Relaxed crystal structures

Ba3GeO5 (I4/mcm), relaxed in r2SCAN0:
{"group": "I4/mcm", "cell": {"a": 7.291, "c": 11.567}, "sites": [["Ba", "4a", 0, 0, 0.25], ["Ba", "8h", 0.182, 0.682, 0], ["Ge", "4b", 0, 0.5, 0.25], ["O", "4c", 0, 0, 0], ["O", "16l", 0.1341, 0.6341, 0.342]]}

Sr3SiO5 (I4/mcm), relaxed in r2SCAN0:
{"group": "I4/mcm", "cell": {"a": 6.839, "c": 10.752}, "sites": [["Sr", "4a", 0, 0, 0.25], ["Sr", "8h", 0.1818, 0.6818, 0], ["Si", "4b", 0, 0.5, 0.25], ["O", "4c", 0, 0, 0], ["O", "16l", 0.1328, 0.6328, 0.342]]}

Sr3GeO5 (I4/mcm), relaxed in r2SCAN0:
{"group": "I4/mcm", "cell": {"a": 6.852, "c": 11.163}, "sites": [["Sr", "4a", 0, 0, 0.25], ["Sr", "8h", 0.1806, 0.6806, 0], ["Ge", "4b", 0, 0.5, 0.25], ["O", "4c", 0, 0, 0], ["O", "16l", 0.1402, 0.6402, 0.3466]]}

Ba3TiO5 (I4/mcm), relaxed in r2SCAN0:
{"group": "I4/mcm", "cell": {"a": 7.287, "c": 11.833}, "sites": [["Ba", "4a", 0, 0, 0.25], ["Ba", "8h", 0.1804, 0.6804, 0], ["Ti", "4b", 0, 0.5, 0.25], ["O", "4c", 0, 0, 0], ["O", "16l", 0.1384, 0.6384, 0.3426]]}

Sr3GeO5 (P4/ncc), relaxed in r2SCAN0:
{"group": "P4/ncc", "origin": 2, "cell": {"a": 7.066, "c": 11.031}, "sites": [["Sr", "4c", 0.25, 0.25, 0.013], ["Sr", "8f", 0.0541, 0.9459, 0.25], ["Ge", "4b", 0.75, 0.25, 0], ["O", "4c", 0.25, 0.25, 0.2924], ["O", "16g", 0.0754, 0.666, 0.4026]]}

BaTiO3 (Pm-3m), relaxed in r2SCAN0:
{"group": "Pm-3m", "cell": {"a": 3.966}, "sites": [["Ba", "1a", 0, 0, 0], ["Ti", "1b", 0.5, 0.5, 0.5], ["O", "3c", 0, 0.5, 0.5]]}
